Relaxed structures from a DFT study of Cu at the coincidence interface of Rh(111) with O-terminated α-quartz SiO2(0001)

They can include metastable forms and reference structures, such as a clean host or a free molecule. Learned potentials proposed many of the starting structures, and made any amorphous part.

A slab (CuO48Rh91Si20, net moment 8 μB), relaxed in r2SCAN with the first 25 atoms held:
160
Lattice="9.4058 2.3273 0 -6.7184 6.982 0 0 0 39.36" pbc="T T F"
Si 6.759 2.801 15.211
Si -1.368 5.138 15.159
Si 3.538 5.823 15.162
Si 2.086 1.313 15.308
O 3.373 4.377 15.846
O -1.417 3.805 16.044
O 6.399 4.162 15.973
O -1.533 6.417 16.189
O -4.511 6.906 16.183
O 1.36 2.375 16.344
O -0.164 8.589 16.314
O 3.611 6.901 16.414
Rh -2.983 6.443 17.659
Rh 3.714 4.147 17.835
Rh -0.254 1.803 17.93
Rh 5.121 1.808 17.916
Rh 1.062 4.144 17.946
Rh 6.403 4.155 17.924
Rh -0.327 6.392 17.92
Rh 5.032 6.444 17.935
Rh -5.687 6.505 17.917
Rh 1.053 8.769 17.938
Rh 2.431 1.874 18.037
Rh -1.655 4.065 17.965
Rh 2.333 6.461 17.959
O 3.43 2.637 6.525
O -3.481 4.509 6.539
O 0.157 0.963 6.569
O 3.593 1.041 6.649
O 0.449 5.601 6.604
Cu -4.901 7.118 6.612
O -4.509 5.382 7.041
O 0.373 7.057 7.297
O -1.832 2.635 7.618
Si -0.63 1.504 7.833
Si 4.046 2.052 7.916
Si -2.892 3.827 7.943
Si 1.12 5.832 8.063
O 2.705 5.787 8.258
O 5.476 2.529 8.4
O 8.056 2.607 8.678
O -2.145 5.019 8.755
O 0.496 2.14 8.857
O 5.261 5.643 8.865
O 3.118 1.808 9.165
O 0.431 5.193 9.365
Si 6.69 2.509 9.512
Si 3.777 5.779 9.487
Si 1.657 1.708 9.868
Si -1.063 4.922 9.947
O -5.184 7.172 10.349
O 3.472 4.485 10.413
O 3.478 7.059 10.422
O -0.181 8.124 10.355
O -1.123 3.452 10.583
O 6.64 3.703 10.599
O 1.708 2.675 11.147
O -1.426 5.993 11.092
Si -5.581 5.994 11.359
Si -2.02 2.488 11.504
Si 2.55 3.955 11.635
Si -0.888 7.413 11.633
O 1.489 5.05 12.149
O 4.564 1.251 12.22
O -3.17 3.358 12.189
O 2.593 8.811 12.291
O -4.392 5.629 12.371
O -1.036 1.887 12.624
O 0.199 7.2 12.812
O 3.497 3.553 12.879
Si -3.648 4.488 13.22
Si -0.272 0.69 13.384
Si 1.021 5.942 13.41
Si 4.323 2.291 13.45
O 5.791 2.724 13.926
O 1.156 1.15 13.984
O -2.467 5.251 13.995
O 2.317 6.372 14.249
O 4.857 6.042 14.29
O 0.071 5.142 14.428
O 3.548 1.66 14.723
O 8.264 2.582 14.667
Rh 5.075 3.372 20.043
Rh 7.77 3.383 20.049
Rh 1.03 5.691 20.044
Rh 1.056 1.027 20.119
Rh 3.757 1.039 20.054
Rh -3.013 3.373 20.061
Rh -0.313 3.373 20.116
Rh 2.404 3.378 20.121
Rh -4.314 5.701 20.068
Rh -1.672 5.694 20.063
Rh 3.728 5.689 20.124
Rh -0.295 8.009 20.128
Rh 2.404 8.037 20.059
Rh -1.64 2.572 22.282
Rh 1.047 2.577 22.288
Rh 3.737 2.572 22.257
Rh 6.423 2.576 22.284
Rh 9.104 2.571 22.256
Rh -2.986 4.915 22.257
Rh -0.307 4.898 22.29
Rh 2.388 4.91 22.281
Rh 5.078 4.903 22.271
Rh -4.327 7.227 22.267
Rh -1.629 7.23 22.292
Rh 1.042 7.224 22.274
Rh 3.733 7.228 22.295
Rh -0.296 1.798 24.47
Rh 2.397 1.797 24.481
Rh 5.076 1.796 24.478
Rh -1.642 4.125 24.482
Rh 1.046 4.128 24.473
Rh 3.735 4.121 24.462
Rh 6.412 4.126 24.476
Rh -5.67 6.456 24.469
Rh -2.983 6.454 24.47
Rh -0.3 6.453 24.484
Rh 2.391 6.456 24.473
Rh 5.078 6.462 24.481
Rh 1.044 8.783 24.474
Rh 1.046 1.032 26.67
Rh 3.729 1.026 26.681
Rh -2.984 3.349 26.673
Rh -0.297 3.35 26.674
Rh 2.387 3.355 26.669
Rh 5.077 3.352 26.669
Rh 7.769 3.354 26.669
Rh -4.329 5.679 26.676
Rh -1.637 5.682 26.684
Rh 1.046 5.685 26.671
Rh 3.734 5.679 26.681
Rh -0.296 8.012 26.696
Rh 2.398 8.013 26.665
Rh 9.11 2.587 28.849
Rh 2.391 4.889 28.842
Rh 5.078 4.898 28.842
Rh 3.737 7.234 28.845
Rh -1.638 2.59 28.852
Rh 1.077 2.563 28.886
Rh 3.707 2.555 28.886
Rh 6.413 2.581 28.86
Rh -2.986 4.914 28.852
Rh -0.299 4.906 28.851
Rh -1.66 7.239 28.883
Rh 1.045 7.234 28.852
Rh -4.332 7.264 28.89
Rh -0.305 1.813 30.979
Rh 5.064 1.891 31.027
Rh -1.637 4.141 31.018
Rh 1.064 4.119 30.98
Rh 3.747 4.143 30.983
Rh 6.438 4.139 31.011
Rh -5.706 6.441 30.98
Rh -3.085 6.408 31.026
Rh -0.189 6.391 31.034
Rh 5.062 6.442 31.008
Rh 2.406 6.456 31.01
Rh 1.038 8.796 31.02
Rh -1.639 7.216 32.83

A slab (CuO48Rh92Si20, net moment 5.3 μB), relaxed in r2SCAN with the first 25 atoms held:
161
Lattice="9.4058 2.3273 0 -6.7184 6.982 0 0 0 39.36" pbc="T T F"
Si 6.759 2.801 15.211
Si -1.368 5.138 15.159
Si 3.538 5.823 15.162
Si 2.086 1.313 15.308
O 3.373 4.377 15.846
O -1.417 3.805 16.044
O 6.399 4.162 15.973
O -1.533 6.417 16.189
O -4.511 6.906 16.183
O 1.36 2.375 16.344
O -0.164 8.589 16.314
O 3.611 6.901 16.414
Rh -2.983 6.443 17.659
Rh 3.714 4.147 17.835
Rh -0.254 1.803 17.93
Rh 5.121 1.808 17.916
Rh 1.062 4.144 17.946
Rh 6.403 4.155 17.924
Rh -0.327 6.392 17.92
Rh 5.032 6.444 17.935
Rh -5.687 6.505 17.917
Rh 1.053 8.769 17.938
Rh 2.431 1.874 18.037
Rh -1.655 4.065 17.965
Rh 2.333 6.461 17.959
O -1.007 1.523 6.526
O 3.76 2.568 6.522
O -4.147 4.896 6.541
O 0.38 6.109 6.5
O 3.198 3.74 7.469
O -4.701 6.044 7.519
O -0.065 7.27 7.524
O -1.517 2.645 7.56
Si 0.859 6.036 8.043
Si -0.591 1.414 8.087
Si 4.126 2.561 8.099
Si -3.802 4.829 8.12
O 2.368 6.277 8.491
O 0.896 1.686 8.587
O 5.584 2.908 8.636
O -2.351 5.137 8.696
O 3.456 1.51 9.123
O 8.156 2.642 9.066
O 0.23 5.002 9.106
O 4.898 6.104 9.117
Si 1.97 1.363 9.743
Si 6.691 2.545 9.748
Si 3.395 5.96 9.692
Si -1.219 4.814 9.792
O 3.217 4.478 10.316
O -4.935 6.851 10.319
O -0.268 8.047 10.334
O -1.295 3.298 10.352
O 3.126 7.01 10.893
O 1.786 2.401 10.976
O 6.607 3.58 10.987
O -1.406 5.822 11.043
Si -5.677 6.042 11.511
Si -2.098 2.58 11.568
Si 2.478 3.737 11.56
Si -0.884 7.244 11.599
O -3.243 3.576 12.082
O 1.358 4.684 12.221
O 2.532 9.228 12.166
O -2.123 8.009 12.301
O 3.555 3.381 12.709
O -4.617 5.714 12.672
O 0.302 7.035 12.678
O -1.087 2.246 12.791
Si -3.703 4.544 13.283
Si -0.312 0.957 13.398
Si 4.353 2.175 13.425
Si 1.047 5.783 13.368
O 5.796 2.666 13.923
O 1.147 1.295 13.987
O -2.453 5.268 13.986
O 2.384 6.27 14.119
O 4.922 5.985 14.36
O 0.097 5.159 14.496
O 8.267 2.674 14.642
O 3.553 1.639 14.726
Rh 5.074 3.373 20.044
Rh 7.77 3.383 20.047
Rh 1.03 5.691 20.043
Rh 1.056 1.028 20.119
Rh 3.757 1.04 20.054
Rh -3.014 3.374 20.058
Rh -0.314 3.374 20.117
Rh 2.403 3.379 20.122
Rh -4.314 5.702 20.072
Rh -1.671 5.696 20.061
Rh 3.727 5.689 20.123
Rh -0.296 8.009 20.128
Rh 2.403 8.038 20.059
Rh -1.639 2.572 22.277
Rh 1.047 2.578 22.29
Rh 3.737 2.573 22.259
Rh 6.425 2.576 22.284
Rh 9.105 2.571 22.258
Rh -2.988 4.916 22.255
Rh -0.308 4.899 22.291
Rh 2.387 4.91 22.283
Rh 5.078 4.901 22.266
Rh -4.328 7.228 22.269
Rh -1.63 7.231 22.294
Rh 1.041 7.224 22.276
Rh 3.732 7.228 22.296
Rh -0.299 1.802 24.471
Rh 2.396 1.799 24.476
Rh 5.076 1.798 24.479
Rh -1.649 4.13 24.475
Rh 1.043 4.13 24.479
Rh 3.735 4.121 24.466
Rh 6.417 4.129 24.467
Rh -5.668 6.456 24.472
Rh -2.982 6.454 24.474
Rh -0.299 6.452 24.485
Rh 2.39 6.456 24.476
Rh 5.077 6.453 24.475
Rh 1.043 8.784 24.475
Rh 1.041 1.032 26.667
Rh 3.727 1.028 26.676
Rh -2.983 3.349 26.665
Rh -0.296 3.349 26.685
Rh 2.385 3.361 26.674
Rh 5.074 3.352 26.675
Rh 7.766 3.353 26.671
Rh -4.334 5.682 26.678
Rh -1.638 5.679 26.686
Rh 1.049 5.687 26.678
Rh 3.738 5.683 26.681
Rh -0.294 8.013 26.694
Rh 2.4 8.018 26.664
Rh -1.642 2.587 28.862
Rh 1.053 2.578 28.862
Rh 3.737 2.572 28.864
Rh 6.418 2.58 28.863
Rh 9.107 2.585 28.855
Rh -2.983 4.907 28.859
Rh -0.297 4.909 28.872
Rh 2.389 4.906 28.857
Rh 5.078 4.902 28.853
Rh -4.318 7.233 28.863
Rh -1.643 7.236 28.861
Rh 1.047 7.237 28.854
Rh 3.732 7.233 28.858
Rh -0.294 1.8 31.017
Rh 2.383 1.802 31.025
Rh -1.676 4.097 31.027
Rh 1.072 4.111 31.041
Rh 3.728 4.131 31.016
Rh 6.419 4.125 31.015
Rh -3.07 6.406 31.04
Rh 5.062 6.444 31.013
Rh -5.684 6.459 31.013
Rh -0.234 6.481 31.008
Rh 2.396 6.462 31.012
Rh 1.06 8.798 31.013
Rh 5.076 1.863 31.062
Rh -1.729 7.129 32.94
Cu -0.377 4.983 32.957

A slab (CuO48Rh92Si20, net moment 5.1 μB), relaxed in r2SCAN with the first 25 atoms held:
161
Lattice="9.4058 2.3273 0 -6.7184 6.982 0 0 0 39.36" pbc="T T F"
Si 6.759 2.801 15.211
Si -1.368 5.138 15.159
Si 3.538 5.823 15.162
Si 2.086 1.313 15.308
O 3.373 4.377 15.846
O -1.417 3.805 16.044
O 6.399 4.162 15.973
O -1.533 6.417 16.189
O -4.511 6.906 16.183
O 1.36 2.375 16.344
O -0.164 8.589 16.314
O 3.611 6.901 16.414
Rh -2.983 6.443 17.659
Rh 3.714 4.147 17.835
Rh -0.254 1.803 17.93
Rh 5.121 1.808 17.916
Rh 1.062 4.144 17.946
Rh 6.403 4.155 17.924
Rh -0.327 6.392 17.92
Rh 5.032 6.444 17.935
Rh -5.687 6.505 17.917
Rh 1.053 8.769 17.938
Rh 2.431 1.874 18.037
Rh -1.655 4.065 17.965
Rh 2.333 6.461 17.959
O -1.006 1.522 6.526
O 3.76 2.569 6.523
O -4.148 4.896 6.541
O 0.38 6.108 6.5
O 3.198 3.74 7.47
O -4.702 6.045 7.52
O -0.065 7.27 7.524
O -1.517 2.645 7.56
Si 0.859 6.036 8.043
Si -0.591 1.414 8.087
Si 4.126 2.561 8.099
Si -3.802 4.829 8.12
O 2.368 6.277 8.492
O 0.896 1.687 8.587
O 5.585 2.908 8.636
O -2.351 5.136 8.696
O 3.456 1.51 9.123
O 8.156 2.642 9.066
O 0.23 5.002 9.106
O 4.898 6.104 9.117
Si 1.97 1.364 9.743
Si 6.691 2.545 9.748
Si 3.395 5.96 9.692
Si -1.22 4.815 9.791
O 3.217 4.478 10.316
O -4.935 6.851 10.319
O -0.268 8.048 10.335
O -1.295 3.298 10.352
O 3.126 7.01 10.894
O 1.786 2.401 10.976
O 6.607 3.58 10.986
O -1.406 5.823 11.043
Si -5.677 6.042 11.512
Si -2.098 2.58 11.568
Si 2.478 3.737 11.56
Si -0.884 7.244 11.599
O -3.244 3.576 12.082
O 1.358 4.685 12.221
O 2.532 9.228 12.166
O -2.123 8.009 12.3
O 3.555 3.382 12.709
O -4.617 5.714 12.673
O 0.301 7.035 12.678
O -1.087 2.246 12.791
Si -3.703 4.544 13.283
Si -0.313 0.957 13.398
Si 4.353 2.175 13.425
Si 1.047 5.783 13.368
O 5.796 2.666 13.923
O 1.147 1.296 13.987
O -2.452 5.268 13.986
O 2.384 6.271 14.119
O 4.922 5.985 14.36
O 0.097 5.159 14.496
O 8.267 2.674 14.642
O 3.553 1.639 14.726
Rh 5.074 3.373 20.045
Rh 7.77 3.383 20.047
Rh 1.03 5.692 20.044
Rh 1.055 1.028 20.118
Rh 3.758 1.04 20.055
Rh -3.014 3.373 20.058
Rh -0.314 3.374 20.117
Rh 2.403 3.38 20.121
Rh -4.314 5.701 20.071
Rh -1.671 5.696 20.062
Rh 3.727 5.69 20.123
Rh -0.295 8.01 20.129
Rh 2.404 8.038 20.058
Rh -1.639 2.572 22.277
Rh 1.047 2.578 22.289
Rh 3.738 2.574 22.259
Rh 6.425 2.576 22.285
Rh 9.105 2.571 22.256
Rh -2.988 4.916 22.254
Rh -0.307 4.899 22.292
Rh 2.389 4.91 22.283
Rh 5.078 4.902 22.268
Rh -4.327 7.229 22.267
Rh -1.63 7.231 22.296
Rh 1.042 7.225 22.277
Rh 3.733 7.228 22.297
Rh -0.3 1.799 24.47
Rh 2.394 1.802 24.473
Rh 5.077 1.8 24.481
Rh -1.65 4.129 24.474
Rh 1.043 4.132 24.477
Rh 3.735 4.122 24.468
Rh 6.418 4.13 24.47
Rh -5.669 6.456 24.47
Rh -2.984 6.454 24.474
Rh -0.298 6.454 24.483
Rh 2.392 6.457 24.476
Rh 5.076 6.453 24.477
Rh 1.045 8.784 24.476
Rh 1.043 1.028 26.666
Rh 3.723 1.033 26.67
Rh -0.295 3.342 26.676
Rh -2.983 3.352 26.67
Rh 2.384 3.361 26.674
Rh 5.072 3.355 26.679
Rh 7.766 3.354 26.678
Rh -4.326 5.683 26.68
Rh -1.639 5.679 26.681
Rh 1.049 5.685 26.676
Rh 3.737 5.683 26.689
Rh -0.296 8.016 26.693
Rh 2.403 8.017 26.665
Rh -0.295 4.899 28.848
Rh -1.65 7.237 28.845
Rh 1.056 7.237 28.844
Rh -1.642 2.587 28.863
Rh 1.055 2.579 28.864
Rh 3.738 2.575 28.868
Rh 6.42 2.58 28.874
Rh 9.107 2.578 28.859
Rh -2.984 4.907 28.867
Rh 2.391 4.907 28.866
Rh 5.079 4.903 28.862
Rh -4.321 7.234 28.867
Rh 3.733 7.234 28.863
Rh -0.286 6.457 30.924
Rh -0.295 1.803 31.012
Rh 2.383 1.806 31.023
Rh -1.638 4.121 31.028
Rh 1.051 4.108 31.046
Rh 3.729 4.135 31.026
Rh 6.426 4.135 31.018
Rh -5.674 6.458 31.016
Rh 2.41 6.469 31.045
Rh 5.073 6.453 31.018
Rh 1.057 8.791 31.026
Rh 5.075 1.866 31.068
Rh -3.036 6.427 31.065
Rh -1.53 7.165 32.938
Cu 0.798 5.823 32.963

A slab (O48Rh92Si20, net moment 5 μB), relaxed in r2SCAN with the first 25 atoms held:
160
Lattice="9.4058 2.3273 0 -6.7184 6.982 0 0 0 39.36" pbc="T T F"
Si 6.759 2.801 15.211
Si -1.368 5.138 15.159
Si 3.538 5.823 15.162
Si 2.086 1.313 15.308
O 3.373 4.377 15.846
O -1.417 3.805 16.044
O 6.399 4.162 15.973
O -1.533 6.417 16.189
O -4.511 6.906 16.183
O 1.36 2.375 16.344
O -0.164 8.589 16.314
O 3.611 6.901 16.414
Rh -2.983 6.443 17.659
Rh 3.714 4.147 17.835
Rh -0.254 1.803 17.93
Rh 5.121 1.808 17.916
Rh 1.062 4.144 17.946
Rh 6.403 4.155 17.924
Rh -0.327 6.392 17.92
Rh 5.032 6.444 17.935
Rh -5.687 6.505 17.917
Rh 1.053 8.769 17.938
Rh 2.431 1.874 18.037
Rh -1.655 4.065 17.965
Rh 2.333 6.461 17.959
O -1.006 1.521 6.525
O 3.759 2.568 6.523
O -4.149 4.896 6.54
O 0.381 6.107 6.5
O 3.198 3.74 7.471
O -4.701 6.045 7.52
O -0.064 7.269 7.523
O -1.517 2.644 7.559
Si 0.859 6.036 8.043
Si -0.59 1.414 8.086
Si 4.126 2.56 8.099
Si -3.802 4.829 8.12
O 2.368 6.278 8.492
O 0.897 1.687 8.587
O 5.585 2.907 8.636
O -2.351 5.136 8.695
O 3.456 1.51 9.123
O 8.156 2.642 9.066
O 0.23 5.002 9.106
O 4.898 6.105 9.117
Si 1.97 1.363 9.743
Si 6.691 2.545 9.748
Si 3.395 5.96 9.692
Si -1.22 4.815 9.791
O 3.217 4.478 10.316
O -4.935 6.85 10.319
O -0.268 8.047 10.334
O -1.295 3.298 10.352
O 3.127 7.01 10.894
O 1.786 2.4 10.976
O 6.607 3.58 10.986
O -1.407 5.823 11.042
Si -5.677 6.042 11.512
Si -2.098 2.58 11.568
Si 2.479 3.737 11.56
Si -0.884 7.244 11.598
O -3.244 3.576 12.082
O 1.358 4.685 12.22
O 2.532 9.228 12.166
O -2.123 8.01 12.3
O 3.555 3.382 12.709
O -4.617 5.714 12.673
O 0.301 7.034 12.678
O -1.087 2.246 12.791
Si -3.703 4.544 13.283
Si -0.313 0.957 13.398
Si 4.353 2.175 13.425
Si 1.046 5.783 13.368
O 5.796 2.666 13.923
O 1.147 1.296 13.987
O -2.452 5.267 13.986
O 2.384 6.27 14.118
O 4.922 5.985 14.36
O 0.097 5.159 14.496
O 8.267 2.674 14.641
O 3.553 1.639 14.726
Rh 5.075 3.372 20.045
Rh 7.771 3.383 20.047
Rh 1.031 5.691 20.043
Rh 1.057 1.027 20.119
Rh 3.757 1.039 20.055
Rh -3.014 3.374 20.059
Rh -0.311 3.373 20.117
Rh 2.405 3.378 20.122
Rh -4.314 5.702 20.069
Rh -1.671 5.695 20.062
Rh 3.727 5.691 20.123
Rh -0.295 8.009 20.128
Rh 2.404 8.039 20.059
Rh -1.639 2.572 22.273
Rh 1.046 2.577 22.293
Rh 3.738 2.574 22.261
Rh 6.426 2.577 22.287
Rh 9.106 2.57 22.257
Rh -2.986 4.915 22.255
Rh -0.307 4.9 22.288
Rh 2.388 4.909 22.283
Rh 5.078 4.901 22.266
Rh -4.326 7.228 22.27
Rh -1.628 7.232 22.295
Rh 1.043 7.223 22.274
Rh 3.733 7.227 22.297
Rh -0.293 1.798 24.47
Rh 2.397 1.798 24.478
Rh 5.075 1.797 24.48
Rh -1.648 4.13 24.47
Rh 1.049 4.13 24.478
Rh 3.736 4.122 24.467
Rh 6.417 4.126 24.467
Rh -5.671 6.455 24.474
Rh -2.987 6.454 24.472
Rh -0.297 6.452 24.484
Rh 2.393 6.458 24.478
Rh 5.075 6.456 24.476
Rh 1.046 8.782 24.475
Rh 1.048 1.035 26.679
Rh 3.736 1.024 26.679
Rh -2.984 3.341 26.652
Rh -0.309 3.363 26.667
Rh 2.386 3.357 26.682
Rh 5.08 3.35 26.678
Rh 7.779 3.357 26.659
Rh -4.328 5.675 26.686
Rh -1.64 5.68 26.684
Rh 1.045 5.685 26.678
Rh 3.736 5.678 26.688
Rh -0.292 8.014 26.698
Rh 2.394 8.012 26.678
Rh -1.642 2.578 28.846
Rh 1.052 2.577 28.858
Rh 3.734 2.572 28.861
Rh 6.419 2.58 28.862
Rh 9.113 2.579 28.853
Rh -2.983 4.908 28.856
Rh -0.296 4.908 28.861
Rh 2.394 4.903 28.86
Rh 5.08 4.903 28.858
Rh -4.321 7.235 28.861
Rh -1.645 7.236 28.865
Rh 1.048 7.231 28.862
Rh 3.735 7.236 28.865
Rh -0.295 1.808 31.002
Rh -1.648 4.127 31.006
Rh 1.046 4.128 31.009
Rh 3.732 4.136 31.023
Rh 6.428 4.128 31.006
Rh -5.679 6.449 31.021
Rh -0.288 6.452 31.025
Rh 2.39 6.458 31.014
Rh 5.08 6.456 31.01
Rh 1.048 8.787 31.009
Rh 2.327 1.831 31.069
Rh 5.137 1.841 31.07
Rh -2.978 6.39 31.068
Rh 3.735 1.029 32.922

A slab (O48Rh92Si20, net moment 3.8 μB), relaxed in r2SCAN with the first 25 atoms held:
160
Lattice="9.4058 2.3273 0 -6.7184 6.982 0 0 0 39.36" pbc="T T F"
Si 6.759 2.801 15.211
Si -1.368 5.138 15.159
Si 3.538 5.823 15.162
Si 2.086 1.313 15.308
O 3.373 4.377 15.846
O -1.417 3.805 16.044
O 6.399 4.162 15.973
O -1.533 6.417 16.189
O -4.511 6.906 16.183
O 1.36 2.375 16.344
O -0.164 8.589 16.314
O 3.611 6.901 16.414
Rh -2.983 6.443 17.659
Rh 3.714 4.147 17.835
Rh -0.254 1.803 17.93
Rh 5.121 1.808 17.916
Rh 1.062 4.144 17.946
Rh 6.403 4.155 17.924
Rh -0.327 6.392 17.92
Rh 5.032 6.444 17.935
Rh -5.687 6.505 17.917
Rh 1.053 8.769 17.938
Rh 2.431 1.874 18.037
Rh -1.655 4.065 17.965
Rh 2.333 6.461 17.959
O -0.387 0.974 6.433
O 3.821 2.581 6.4
O -3.552 4.211 6.519
O 0.432 5.82 6.57
O -4.374 5.25 6.69
O 3.254 3.817 7.264
O 0.118 7.162 7.406
O -2.03 2.537 7.847
Si -0.837 1.428 7.93
Si 3.987 2.569 8.012
Si -3.033 3.776 8.066
Si 1.015 5.983 8.072
O 2.562 6.194 8.402
O 0.535 1.92 8.644
O 5.404 2.802 8.69
O -2.214 4.994 8.734
O 3.134 1.568 8.918
O 7.99 2.551 8.862
O 5.096 5.796 9.002
O 0.374 5.124 9.28
Si 3.599 5.859 9.598
Si 1.709 1.495 9.673
Si 6.62 2.518 9.705
Si -1.099 4.853 9.898
O -5.157 6.975 10.222
O 3.275 4.423 10.278
O -0.272 8.056 10.382
O -1.149 3.356 10.5
O 3.358 6.944 10.769
O 6.652 3.624 10.88
O 1.717 2.476 10.963
O -1.437 5.871 11.098
Si -5.636 6.026 11.428
Si 2.472 3.78 11.537
Si -2.036 2.553 11.587
Si -0.904 7.287 11.652
O -3.195 3.519 12.121
O 1.388 4.79 12.174
O 2.538 9.046 12.219
O -2.153 8.064 12.311
O -4.489 5.748 12.523
O 3.508 3.415 12.725
O -1.066 2.111 12.798
O 0.261 7.077 12.751
Si -3.681 4.56 13.245
Si -0.296 0.829 13.407
Si 4.331 2.224 13.438
Si 1.036 5.81 13.379
O 5.786 2.705 13.923
O 1.157 1.214 13.987
O -2.457 5.282 13.995
O 2.358 6.286 14.157
O 4.887 6.043 14.318
O 0.089 5.122 14.474
O 3.549 1.675 14.744
O 8.268 2.607 14.667
Rh 5.074 3.373 20.045
Rh 7.77 3.383 20.047
Rh 1.03 5.691 20.044
Rh 1.056 1.027 20.119
Rh 3.757 1.039 20.054
Rh -3.014 3.374 20.058
Rh -0.313 3.373 20.117
Rh 2.403 3.378 20.122
Rh -4.314 5.701 20.071
Rh -1.672 5.696 20.061
Rh 3.727 5.69 20.123
Rh -0.295 8.009 20.128
Rh 2.404 8.038 20.059
Rh -1.639 2.572 22.277
Rh 1.047 2.578 22.29
Rh 3.737 2.572 22.26
Rh 6.425 2.576 22.285
Rh 9.105 2.571 22.258
Rh -2.987 4.916 22.253
Rh -0.307 4.899 22.291
Rh 2.388 4.909 22.282
Rh 5.078 4.901 22.266
Rh -4.327 7.228 22.27
Rh -1.629 7.231 22.293
Rh 1.042 7.225 22.275
Rh 3.732 7.227 22.296
Rh -0.297 1.8 24.472
Rh 2.397 1.797 24.478
Rh 5.077 1.798 24.48
Rh -1.649 4.13 24.473
Rh 1.044 4.131 24.477
Rh 3.736 4.122 24.465
Rh 6.418 4.129 24.467
Rh -5.671 6.454 24.472
Rh -2.984 6.454 24.473
Rh -0.299 6.454 24.485
Rh 2.391 6.458 24.475
Rh 5.077 6.454 24.474
Rh 1.044 8.784 24.476
Rh 1.042 1.031 26.669
Rh 3.732 1.026 26.679
Rh -0.295 3.349 26.681
Rh -2.983 3.35 26.663
Rh 2.384 3.362 26.669
Rh 5.075 3.353 26.674
Rh 7.767 3.356 26.672
Rh -4.329 5.68 26.681
Rh -1.636 5.678 26.684
Rh 1.046 5.686 26.676
Rh 3.735 5.681 26.683
Rh -0.293 8.013 26.697
Rh 2.397 8.014 26.669
Rh 2.391 4.907 28.85
Rh -1.642 2.587 28.859
Rh 1.055 2.574 28.859
Rh 3.735 2.573 28.857
Rh 6.418 2.579 28.865
Rh 9.103 2.578 28.854
Rh -2.981 4.908 28.856
Rh -0.298 4.911 28.864
Rh 5.081 4.904 28.851
Rh -4.322 7.232 28.858
Rh -1.641 7.233 28.877
Rh 1.045 7.235 28.861
Rh 3.736 7.235 28.855
Rh -0.296 1.803 31.01
Rh 2.383 1.802 31.018
Rh 5.073 1.902 31.046
Rh -1.639 4.128 31.02
Rh 1.05 4.121 31.013
Rh 3.727 4.138 31.012
Rh 6.429 4.14 31.015
Rh -3.067 6.403 31.043
Rh -0.208 6.414 31.049
Rh 5.071 6.447 31.013
Rh -5.685 6.459 31.012
Rh 2.401 6.459 31.012
Rh 1.049 8.793 31.02
Rh -1.646 7.233 32.865
